Relaxed surfaces of Y2Ru5Ga9 (I4/mmm)

Miller indices refer to the conventional cell with roughly a = 6.2 Å, c = 13.6 Å. A slab's termination, or an adsorbate's site, needn't be the most stable one. Unless it was free, the lattice is the bulk crystal's, which may come from another functional.

A (100) slab (27 Ga, 15 Ru and 6 Y atoms), relaxed in r2SCAN:
48
Lattice="6.128 0 0 0 13.4085 0 0 0 23.9897" pbc="T T F"
Ga 1.219 2.37 7.657
Ga 4.909 2.37 7.657
Ga 1.219 11.038 7.657
Ga 4.909 11.038 7.657
Y 3.064 0 8.708
Ga 0 6.704 8.686
Ru 0 0 8.828
Y 3.064 6.704 8.921
Ru 3.064 3.263 8.992
Ru 3.064 10.145 8.992
Ru 0 4.29 9.071
Ru 0 9.119 9.071
Ga 1.286 1.963 10.217
Ga 4.842 1.963 10.217
Ga 1.286 11.446 10.217
Ga 4.842 11.446 10.217
Ga 1.786 4.712 10.703
Ga 4.342 4.712 10.703
Ga 1.786 8.697 10.703
Ga 4.342 8.697 10.703
Y 0 0 11.995
Ga 3.064 0 11.995
Ru 3.064 2.403 11.995
Ru 0 3.299 11.995
Y 0 6.704 11.995
Ru 3.064 6.704 11.995
Ru 0 10.109 11.995
Ru 3.064 11.006 11.995
Ga 1.786 4.712 13.287
Ga 4.342 4.712 13.287
Ga 1.786 8.697 13.287
Ga 4.342 8.697 13.287
Ga 1.286 1.963 13.772
Ga 4.842 1.963 13.772
Ga 1.286 11.446 13.772
Ga 4.842 11.446 13.772
Ru 0 4.29 14.918
Ru 0 9.119 14.918
Ru 3.064 3.263 14.998
Ru 3.064 10.145 14.998
Y 3.064 6.704 15.068
Ru 0 0 15.162
Y 3.064 0 15.281
Ga 0 6.704 15.304
Ga 1.219 2.37 16.333
Ga 4.909 2.37 16.333
Ga 1.219 11.038 16.333
Ga 4.909 11.038 16.333

A (100) slab with O added as an adsorbate (27 Ga, 1 O, 15 Ru and 6 Y atoms), relaxed in r2SCAN with the first 28 atoms held:
49
Lattice="6.128 0 0 0 13.4085 0 0 0 23.9897" pbc="T T F"
Ga 1.219 2.37 6.407
Ga 4.909 2.37 6.407
Ga 1.219 11.038 6.407
Ga 4.909 11.038 6.407
Ga 0 6.704 7.436
Y 3.064 0 7.458
Ru 0 0 7.578
Ru 3.064 3.263 7.742
Y 3.064 6.704 7.671
Ru 3.064 10.145 7.742
Ru 0 4.29 7.821
Ru 0 9.119 7.821
Ga 1.286 1.963 8.967
Ga 4.842 1.963 8.967
Ga 1.286 11.446 8.967
Ga 4.842 11.446 8.967
Ga 1.786 4.712 9.453
Ga 4.342 4.712 9.453
Ga 1.786 8.697 9.453
Ga 4.342 8.697 9.453
Y 0 0 10.745
Ga 3.064 0 10.745
Ru 3.064 2.403 10.745
Ru 0 3.299 10.745
Y 0 6.704 10.745
Ru 3.064 6.704 10.745
Ru 0 10.109 10.745
Ru 3.064 11.006 10.745
Ga 1.803 4.715 12.004
Ga 4.372 4.68 12.003
Ga 1.767 8.714 12.016
Ga 4.316 8.729 11.971
Ga 1.286 1.938 12.507
Ga 4.775 11.565 12.482
Ga 4.825 1.911 12.66
Ga 1.251 11.394 12.651
Ru 3.048 3.296 13.691
Ru 0.031 4.255 13.711
Ru 6.074 8.991 13.661
Ru 3.129 10.127 13.719
Y 3.115 6.757 13.782
Ru 6.095 13.35 13.841
Ga 0.039 6.643 14.125
Y 2.905 13.397 14.3
Ga 5.063 11.108 14.979
Ga 1.23 2.54 15.142
Ga 1.377 10.094 15.322
O 1.251 0.694 15.449
Ga 4.621 3.515 15.419

A (100) slab with O added as an adsorbate (27 Ga, 1 O, 15 Ru and 6 Y atoms), relaxed in r2SCAN with the first 28 atoms held:
49
Lattice="6.128 0 0 0 13.4085 0 0 0 23.9897" pbc="T T F"
Ga 1.219 2.37 6.407
Ga 4.909 2.37 6.407
Ga 1.219 11.038 6.407
Ga 4.909 11.038 6.407
Ga 0 6.704 7.436
Y 3.064 0 7.458
Ru 0 0 7.578
Ru 3.064 3.263 7.742
Y 3.064 6.704 7.671
Ru 3.064 10.145 7.742
Ru 0 4.29 7.821
Ru 0 9.119 7.821
Ga 1.286 1.963 8.967
Ga 4.842 1.963 8.967
Ga 1.286 11.446 8.967
Ga 4.842 11.446 8.967
Ga 1.786 4.712 9.453
Ga 4.342 4.712 9.453
Ga 1.786 8.697 9.453
Ga 4.342 8.697 9.453
Y 0 0 10.745
Ga 3.064 0 10.745
Ru 3.064 2.403 10.745
Ru 0 3.299 10.745
Y 0 6.704 10.745
Ru 3.064 6.704 10.745
Ru 0 10.109 10.745
Ru 3.064 11.006 10.745
Ga 1.792 4.683 12.034
Ga 4.342 4.697 12.048
Ga 1.792 8.726 12.034
Ga 4.342 8.712 12.048
Ga 1.296 1.923 12.512
Ga 4.848 1.982 12.521
Ga 4.848 11.427 12.521
Ga 1.296 11.485 12.512
Ru 0.026 4.301 13.688
Ru 0.026 9.107 13.688
Ru 0.014 0 13.807
Ru 3.058 3.216 13.758
Y 3.034 6.704 13.797
Ru 3.058 10.192 13.758
Y 3.054 0 14.004
Ga 6.103 6.704 14.081
Ga 1.203 2.454 15.113
Ga 1.203 10.955 15.113
Ga 4.829 2.222 15.175
Ga 4.829 11.186 15.175
O 4.674 0 15.384

A (100) slab (27 Ga, 15 Ru and 6 Y atoms), relaxed in r2SCAN with the first 28 atoms held:
48
Lattice="6.128 0 0 0 13.4085 0 0 0 23.9897" pbc="T T F"
Ga 1.219 2.37 6.407
Ga 4.909 2.37 6.407
Ga 1.219 11.038 6.407
Ga 4.909 11.038 6.407
Ga 0 6.704 7.436
Y 3.064 0 7.458
Ru 0 0 7.578
Ru 3.064 3.263 7.742
Y 3.064 6.704 7.671
Ru 3.064 10.145 7.742
Ru 0 4.29 7.821
Ru 0 9.119 7.821
Ga 1.286 1.963 8.967
Ga 4.842 1.963 8.967
Ga 1.286 11.446 8.967
Ga 4.842 11.446 8.967
Ga 1.786 4.712 9.453
Ga 4.342 4.712 9.453
Ga 1.786 8.697 9.453
Ga 4.342 8.697 9.453
Y 0 0 10.745
Ga 3.064 0 10.745
Ru 3.064 2.403 10.745
Ru 0 3.299 10.745
Y 0 6.704 10.745
Ru 3.064 6.704 10.745
Ru 0 10.109 10.745
Ru 3.064 11.006 10.745
Ga 1.805 4.711 12.002
Ga 4.353 4.695 12.034
Ga 1.776 8.71 12.041
Ga 4.324 8.698 12.009
Ga 1.279 1.939 12.476
Ga 4.844 11.475 12.478
Ga 4.852 2.002 12.62
Ga 1.276 11.41 12.608
Ru 2.985 3.252 13.735
Ru 0.037 4.341 13.664
Ru 6.092 9.099 13.666
Ru 3.137 10.161 13.738
Y 3.068 6.693 13.805
Ru 0.006 13.405 13.874
Y 3.056 0.001 14.024
Ga 0.005 6.719 14.107
Ga 1.078 2.216 15.008
Ga 5.03 11.199 15.019
Ga 4.792 2.971 15.267
Ga 1.323 10.507 15.254
